Relaxed structures: P63/mmc La(0001) on C2/m NbAs2(001)

8 cells of La(0001) on 6 of NbAs2(001), with [14-50] along [1-50]; the film is strained by +0.4% and −2.3% in the plane and +1.3% along its normal. The learned potential PET-MAD placed the film on the substrate, for up to three pairs of terminations. DFT then relaxed up to 6 Å on each side of the interface, with the rest of the substrate held and the rest of the film rigid, and the same atoms of each slab alone.

The interface (As48La32Nb24), relaxed in r2SCAN+rVV10:
104
Lattice="8.5113 4.6809 0 -3.4045 9.3619 0 0 0 38.4" pbc="T T F"
As 0.001 3.138 7.592
As 3.405 3.138 7.592
As -1.702 7.819 7.592
As 1.703 7.819 7.592
As 5.107 7.819 7.592
As 3.405 12.5 7.592
Nb 1.703 1.639 8.983
Nb 0.001 6.32 8.983
Nb 3.405 6.32 8.983
Nb 6.81 6.32 8.983
Nb 1.703 11.001 8.983
Nb 5.108 11.001 8.983
As 1.706 4.295 9.537
As 5.11 4.295 9.537
As 0.003 8.976 9.537
As 3.408 8.976 9.537
As 6.812 8.976 9.537
As 5.11 13.657 9.537
As 0 2.13 11.081
As 3.405 2.13 11.081
As -1.702 6.811 11.081
As 1.702 6.811 11.081
As 5.107 6.811 11.081
As 3.405 11.492 11.081
Nb 0.001 4.801 11.674
Nb 3.405 4.801 11.674
Nb 6.81 4.801 11.674
Nb -1.701 9.482 11.674
Nb 1.703 9.482 11.674
Nb 5.108 9.482 11.674
As 1.702 3.963 13.538
As 5.107 3.963 13.538
As 0 8.644 13.538
As 3.404 8.644 13.538
As 6.809 8.644 13.538
As 5.107 13.325 13.538
As 1.702 1.551 13.926
As 0 6.232 13.926
As 3.404 6.232 13.926
As 6.809 6.232 13.926
As 1.702 10.912 13.926
As 5.107 10.913 13.926
Nb -0.03 0.709 15.803
Nb -1.696 5.391 15.798
Nb 1.711 5.396 15.805
Nb 5.094 5.393 15.806
Nb 0.015 10.06 15.835
Nb 3.388 10.064 15.818
As 3.358 12.727 16.341
As -0.005 3.379 16.381
As 3.392 3.383 16.367
As -1.663 8.069 16.417
As 5.122 8.053 16.399
As 1.689 8.056 16.471
As 1.691 1.284 17.82
As -0.03 6.041 17.846
As 3.444 5.952 17.846
As 6.783 5.984 17.935
As 1.723 10.574 17.94
As 5.125 10.643 17.853
Nb 5.019 13.3 18.261
Nb 5.117 3.88 18.393
Nb 1.627 4.019 18.398
Nb 6.837 8.685 18.427
Nb 3.493 8.616 18.465
Nb -0.001 8.603 18.621
As 3.202 3.088 20.119
As 1.963 7.693 20.272
As 5.247 8.386 20.418
La 0.397 1.422 20.455
As 6.839 3.796 20.546
As -0.04 4.422 20.553
La 5.866 11.25 20.693
La 4.294 5.705 20.891
La 1.656 10.628 21.062
As -0.898 8.983 21.339
La 0.52 6.671 22.448
La 2.038 3.569 22.726
La 6.913 7.619 22.758
La 3.686 8.885 22.839
La 3.587 13.041 23.671
La -1.357 9.364 24.308
La 4.738 6.395 25.015
La 6 10.324 25.11
La 0.044 2.485 25.342
La 3.739 3.039 25.421
La 2.147 9.441 25.383
La 1.166 6.139 25.536
La 0.177 0.492 28.187
La 1.454 4.003 28.187
La 5.071 4.588 28.187
La -0.887 6.929 28.187
La 2.731 7.514 28.187
La 6.348 8.099 28.187
La 0.39 10.439 28.187
La 4.007 11.024 28.187
La 1.8 1.867 30.977
La -0.54 4.792 30.977
La 3.077 5.377 30.977
La 6.694 5.962 30.977
La 0.736 8.303 30.977
La 4.354 8.888 30.977
La 2.013 11.814 30.977
La 5.63 12.399 30.977

The strained slab of P63/mmc La(0001) alone (La32), relaxed in r2SCAN+rVV10:
32
Lattice="8.5113 4.6809 0 -3.4045 9.3619 0 0 0 22.4" pbc="T T F"
La -0.447 4.447 6.577
La 6.794 5.664 6.557
La 0.837 8.005 6.572
La 2.105 11.467 6.572
La 1.967 1.536 6.703
La 3.259 5.019 6.7
La 4.522 8.557 6.717
La 5.813 12.038 6.689
La -0.126 2.395 9.401
La 1.134 5.92 9.368
La 2.426 9.422 9.404
La 3.689 12.943 9.359
La 3.55 2.974 9.504
La 4.824 6.494 9.492
La -1.149 8.841 9.489
La 6.104 10.001 9.508
La 1.887 1.536 12.756
La -0.453 4.462 12.756
La 3.164 5.047 12.756
La 6.781 5.632 12.756
La 0.823 7.973 12.756
La 4.441 8.558 12.756
La 2.1 11.483 12.756
La 5.717 12.069 12.756
La -0.107 2.326 15.546
La 3.51 2.911 15.546
La 1.17 5.836 15.546
La 4.787 6.421 15.546
La -1.171 8.762 15.546
La 2.446 9.347 15.546
La 6.064 9.932 15.546
La 3.723 12.858 15.546

The interface (As48La32Nb24), relaxed in r2SCAN+rVV10:
104
Lattice="8.5113 4.6809 0 -3.4045 9.3619 0 0 0 35.84" pbc="T T F"
As 0.001 5.404 6.516
As 3.406 5.404 6.516
As 6.81 5.404 6.516
As -1.701 10.085 6.516
As 1.703 10.085 6.516
As 5.108 10.085 6.516
As 0.001 2.425 6.974
As 3.406 2.425 6.974
As -1.701 7.106 6.974
As 1.703 7.106 6.974
As 5.108 7.106 6.974
As 3.406 11.787 6.974
Nb 1.701 1.637 8.998
Nb -0.001 6.318 8.998
Nb 3.403 6.318 8.998
Nb 6.808 6.318 8.998
Nb 1.701 10.999 8.998
Nb 5.105 10.999 8.998
As 1.704 4.31 9.51
As 5.109 4.31 9.51
As 0.002 8.991 9.51
As 3.407 8.991 9.51
As 6.811 8.991 9.51
As 5.109 13.672 9.51
As -0.003 2.135 11.069
As 3.402 2.135 11.069
As -1.705 6.816 11.069
As 1.699 6.816 11.069
As 5.104 6.816 11.069
As 3.402 11.496 11.069
Nb 0 4.796 11.627
Nb 3.404 4.796 11.627
Nb 6.809 4.796 11.627
Nb -1.702 9.477 11.627
Nb 1.702 9.477 11.627
Nb 5.107 9.477 11.627
As 1.702 3.963 13.499
As 5.107 3.963 13.499
As 0 8.644 13.499
As 3.404 8.644 13.499
As 6.809 8.644 13.499
As 5.107 13.325 13.499
As 1.707 1.508 13.901
As 0.01 6.178 13.906
As 3.412 6.18 13.9
As 6.81 6.185 13.899
As 1.707 10.869 13.911
As 5.111 10.863 13.908
Nb -0.006 0.728 15.797
Nb -1.691 5.417 15.811
Nb 1.716 5.433 15.805
Nb 5.114 5.41 15.814
Nb -0.006 10.096 15.808
Nb 3.414 10.095 15.813
As 0.05 3.335 16.017
As -1.724 8.006 15.987
As 1.694 8.007 15.958
As 5.137 8.003 15.979
As 3.393 12.677 16.04
As 3.429 3.335 16.061
Nb -0.046 7.672 17.849
Nb 3.398 7.665 17.828
Nb 6.86 7.674 17.888
Nb 5.086 12.33 17.937
Nb 1.757 3.04 17.974
Nb 5.128 2.992 18.006
As 6.741 5.108 18.178
As 1.616 9.675 18.227
As -1.938 9.806 18.153
As 0.029 5.085 18.267
As 3.482 5.113 18.314
As 5.084 9.673 18.261
La 1.689 6.661 20.421
La -1.808 6.14 20.549
La 5.208 7.237 20.486
La -0.47 9.75 20.605
La 3.229 10.419 20.614
La 0.202 3.168 20.698
La 7.485 4.223 20.899
La 3.788 3.635 20.976
La 0.877 1.127 23.789
La 2.042 4.656 23.797
La 5.743 5.231 23.777
La -0.204 7.483 23.809
La 3.325 8.095 23.771
La 6.895 8.682 23.805
La 1.116 11.002 23.78
La 4.743 11.624 23.845
La 0.547 3.174 26.765
La 4.164 3.759 26.765
La 7.781 4.344 26.765
La -1.794 6.099 26.765
La 1.824 6.684 26.765
La 5.441 7.269 26.765
La -0.517 9.61 26.765
La 3.1 10.195 26.765
La 2.541 2.385 29.555
La 0.2 5.31 29.555
La 3.818 5.895 29.555
La 7.435 6.48 29.555
La -2.14 8.236 29.555
La 1.477 8.821 29.555
La 5.094 9.406 29.555
La 2.754 12.332 29.555

The interface (As48La32Nb24), relaxed in r2SCAN+rVV10:
104
Lattice="8.5113 4.6809 0 -3.4045 9.3619 0 0 0 35.84" pbc="T T F"
As 1.692 1.172 6.662
As -0.01 5.853 6.662
As 3.395 5.853 6.662
As 6.799 5.853 6.662
As 1.692 10.534 6.662
As 5.097 10.534 6.662
Nb 0 3.282 7
Nb 3.404 3.282 7
Nb -1.703 7.963 7
Nb 1.702 7.963 7
Nb 5.106 7.963 7
Nb 3.404 12.644 7
As 1.702 3.015 8.883
As 5.106 3.015 8.883
As -0.001 7.696 8.883
As 3.404 7.696 8.883
As 6.808 7.696 8.883
As 5.106 12.377 8.883
Nb -0.001 0.925 9.044
Nb -1.703 5.606 9.044
Nb 1.701 5.606 9.044
Nb 5.106 5.606 9.044
Nb -0.001 10.287 9.044
Nb 3.404 10.287 9.044
As -0.001 4.829 10.976
As 3.403 4.829 10.976
As 6.808 4.829 10.976
As -1.703 9.51 10.976
As 1.701 9.51 10.976
As 5.106 9.51 10.976
As 0 2.384 11.381
As 3.404 2.384 11.381
As -1.702 7.064 11.381
As 1.702 7.064 11.381
As 5.107 7.064 11.381
As 3.404 11.745 11.381
Nb 1.702 1.55 13.253
Nb 0 6.231 13.253
Nb 3.405 6.231 13.253
Nb 6.809 6.231 13.253
Nb 1.702 10.912 13.253
Nb 5.107 10.912 13.253
As 1.702 4.232 13.876
As 5.115 4.228 13.854
As 0.015 8.902 13.87
As 3.397 8.904 13.877
As 6.79 8.91 13.876
As 5.12 13.585 13.857
As 3.418 2.149 15.306
As 0.012 2.154 15.299
As -1.72 6.822 15.284
As 1.699 6.818 15.315
As 5.117 6.84 15.28
As 3.392 11.503 15.294
Nb -0.034 4.809 15.933
Nb 3.455 4.809 15.932
Nb 6.851 4.81 15.911
Nb -1.672 9.501 15.918
Nb 1.684 9.486 15.971
Nb 5.054 9.505 15.967
As 5.254 3.853 17.7
As 5.234 13.251 17.659
As 1.719 4.102 17.784
As -0.007 8.616 17.826
As 3.349 8.627 17.92
As 6.684 8.72 17.875
As -0.192 6.2 18.122
As 3.751 6.212 18.112
As 6.786 6.319 18.106
As 1.584 1.586 18.186
As 4.95 10.926 18.228
As 1.534 10.869 18.251
La 0.128 3.277 20.11
La 3.684 3.728 20.089
La 1.657 7.033 20.146
La 7.378 4.256 20.191
La 5.197 7.372 20.527
La -0.785 9.64 20.649
La -1.96 6.08 20.707
La 3.03 10.218 20.726
La 5.641 5.086 23.27
La 0.652 1.143 23.363
La 1.945 4.724 23.387
La -0.16 7.464 23.375
La 3.237 8.138 23.438
La 6.985 8.596 23.471
La 1.025 11.031 23.578
La 4.523 11.823 23.567
La 1.985 2.64 26.483
La 5.603 3.225 26.483
La -0.355 5.566 26.483
La 3.262 6.151 26.483
La 6.879 6.736 26.483
La -2.696 8.491 26.483
La 0.922 9.076 26.483
La 4.539 9.661 26.483
La 0.362 1.266 29.273
La 1.639 4.776 29.273
La 5.256 5.362 29.273
La -0.702 7.702 29.273
La 2.916 8.287 29.273
La 6.533 8.872 29.273
La 0.575 11.213 29.273
La 4.192 11.798 29.273
